Relaxed surfaces of La2NiSi (Pmmn)

Miller indices refer to the conventional cell with roughly a = 4.2 Å, b = 4.7 Å, c = 9.9 Å. A slab's termination, or an adsorbate's site, needn't be the most stable one. Unless it was free, the lattice is the bulk crystal's, which may come from another functional.

A (012) slab (16 La, 8 Ni and 8 Si atoms), relaxed in r2SCAN with the first 12 atoms held:
32
Lattice="4.2996 0 0 0 13.3968 0 0 0 28.4018" pbc="T T F"
Ni 2.15 12.928 12.056
La 2.15 2.429 12.503
La 0 5.731 12.55
Ni 0 8.629 12.997
Si 2.15 8.005 13.615
La 2.15 11.082 13.884
La 0 0.394 14.518
Si 0 3.472 14.787
Ni 2.15 2.848 15.405
La 2.15 5.746 15.852
La 0 9.048 15.899
Ni 0 11.945 16.346
La 0 7.034 7.773
Si 0 10.019 8.294
Ni 2.15 9.288 8.575
La 2.15 12.308 9.084
La 0 2.559 9.265
Ni 0 5.556 9.847
Si 2.15 4.652 9.926
La 2.15 7.729 10.571
La 0 10.466 11.248
Si 0 0.169 11.334
Si 2.15 11.308 17.068
La 2.15 1.011 17.153
La 0 3.748 17.831
Si 0 6.825 18.476
Ni 2.15 5.921 18.555
La 2.15 8.918 19.137
La 0 12.566 19.318
Ni 0 2.189 19.827
Si 2.15 1.458 20.107
La 2.15 4.443 20.629

A (112) slab (16 La, 8 Ni and 8 Si atoms), relaxed in r2SCAN:
32
Lattice="6.3798 0 0 -0.5845 11.4444 0 0 0 25.6297" pbc="T T F"
La 2.143 2.296 8.25
La 3.552 5.686 8.218
Ni 0.714 4.452 8.355
Si 5.256 3.182 8.79
Si 4.874 9.198 9.124
La 0.268 6.757 9.353
La 1.718 9.85 9.557
Ni 3.456 7.532 9.89
Ni 3.775 2.853 10.505
La 5.509 0.465 10.66
Si 2.344 1.102 11.144
La 0.731 3.758 11.186
Si 2.014 7.545 11.747
La 3.845 5.061 11.936
La 5.2 8.271 12.218
Ni 0.536 6.015 12.649
Ni 0.925 1.004 12.981
La 2.056 10.192 13.412
La 3.996 1.958 13.693
Si 5.242 10.919 13.883
La 0.73 3.261 14.444
Si 5.497 5.917 14.486
La 2.332 6.554 14.969
Ni 4.066 4.166 15.125
Ni 3.801 10.932 15.74
La 5.539 8.613 16.073
La 1.193 0.262 16.277
Si 2.382 9.266 16.506
Si 2.585 3.837 16.84
Ni 0.747 2.567 17.275
La 4.289 1.333 17.412
La 5.698 4.723 17.38

A (013) slab (16 La, 8 Ni and 8 Si atoms), relaxed in r2SCAN with the first 8 atoms held:
32
Lattice="4.2996 0 0 0 17.0455 0 0 0 26.7614" pbc="T T F"
Ni 0 14.601 12.948
Si 0 5.987 13.084
La 0 11.673 13.079
La 2.15 0.136 13.336
La 0 2.916 13.426
La 2.15 8.425 13.682
Si 2.15 14.111 13.677
Ni 2.15 5.497 13.813
Si 0 15.086 8.024
La 0 12.044 8.133
Ni 2.15 14.413 8.429
La 2.15 0.39 8.455
Si 0 2.002 10.436
La 0 7.936 10.536
Ni 0 10.996 10.471
Si 2.15 10.128 10.733
La 2.15 13.269 10.723
La 0 15.991 10.88
La 2.15 4.407 11.01
Ni 2.15 1.5 11.123
Ni 0 1.552 15.638
La 0 15.691 15.751
La 2.15 4.107 15.881
La 0 6.829 16.039
Si 0 9.97 16.029
La 2.15 12.162 16.225
Si 2.15 1.051 16.325
Ni 2.15 9.102 16.29
La 0 2.662 18.307
Ni 0 5.685 18.333
La 2.15 8.054 18.629
Si 2.15 5.012 18.737

A (213) slab (28 La, 14 Ni and 14 Si atoms), relaxed in r2SCAN:
56
Lattice="10.3608 0 0 -2.504 11.1824 0 0 0 26.1771" pbc="T T F"
La 6.581 0.963 7.553
La 2.785 0.179 8.031
La -0.401 7.956 8.108
Si 4.301 2.84 8.218
La 6.747 4.842 8.298
Ni 8.043 9.805 8.259
Si 2.381 9.217 8.431
Ni 8.644 3.168 8.708
Si -0.568 5.087 9.393
La 5.672 8.738 9.446
Ni 3.666 10.637 9.643
La 1.606 2.919 9.703
La 9.243 0.798 9.754
La 2.572 6.258 9.867
Ni 4.49 4.272 10.042
Si -1.364 9.935 10.283
La 4.837 1.793 11.121
Si 5.64 5.989 11.071
Ni 1.864 0.709 11.212
La 7.814 3.722 11.432
La 1.446 9.563 11.446
Ni 0.402 5.172 11.527
La 8.609 7.136 11.574
Si 4.616 10.93 11.726
Ni 7.99 1.581 12.876
Si 1.334 6.765 12.865
La 3.584 4.625 13.02
La 7.553 10.732 13.026
La 0.517 3.073 13.157
La 4.404 8.148 13.152
Si 2.767 0.933 13.313
Ni 6.471 6.117 13.301
Si 7.342 7.95 14.451
La 5.852 0.561 14.604
Ni 3.699 2.526 14.65
La 6.647 3.976 14.746
La 0.151 9.317 14.731
Ni 2.237 6.988 14.965
Si 8.822 1.708 15.106
La -0.736 5.905 15.057
Si 2.961 8.945 15.894
Ni -0.389 3.426 16.135
La 1.528 1.44 16.31
La 5.219 6.9 16.424
La 2.495 4.779 16.474
Ni 8.292 8.243 16.534
La 6.285 10.142 16.731
Si 4.668 2.611 16.784
Ni 5.817 4.529 17.469
Si -0.784 9.663 17.746
La 7.715 2.856 17.879
Ni 3.915 9.075 17.918
Si -0.2 4.857 17.959
La 1.316 7.519 18.146
La 1.997 10.924 18.069
La 7.88 6.735 18.624

A (113) slab (20 La, 10 Ni and 10 Si atoms), relaxed in r2SCAN:
40
Lattice="6.3798 0 0 2.3132 13.4693 0 0 0 27.4724" pbc="T T F"
La 5.053 3.007 8.017
Ni 3.617 5.136 8.453
Si 1.815 3.72 8.574
La 6.49 6.295 8.585
La 3.188 7.219 9.823
La 2.038 0.898 10.093
Si 7.808 9.651 10.094
Ni 6.756 3.212 10.322
Ni 6.385 7.872 10.531
La 4.65 10.215 10.644
Si 5.232 1.477 10.701
La 3.556 3.995 11.126
La 6.714 5.054 12.117
La 7.815 12.023 12.116
Si 4.918 7.552 12.338
Ni 3.752 0.916 12.399
Si 4.63 12.568 12.737
Ni 3.458 5.887 12.966
La 1.723 8.148 12.951
La 0.599 1.674 13.217
La 3.76 2.791 14.255
La 4.949 9.787 14.521
Ni 3.214 12.048 14.506
Si 2.042 5.367 14.735
Ni 6.987 3.55 15.074
Si 8.134 10.383 15.134
La 5.237 5.912 15.356
La 6.338 12.881 15.356
La 0.803 0.47 16.346
Si 5.507 2.989 16.771
La 2.022 7.72 16.828
Ni 6.667 10.062 16.941
Ni 3.983 1.253 17.15
La 2.32 3.568 17.379
Si 5.243 8.284 17.379
La 3.484 10.716 17.649
Si 2.544 0.745 18.898
La 6.562 11.64 18.888
Ni 3.055 12.799 19.02
La 5.685 1.458 19.455
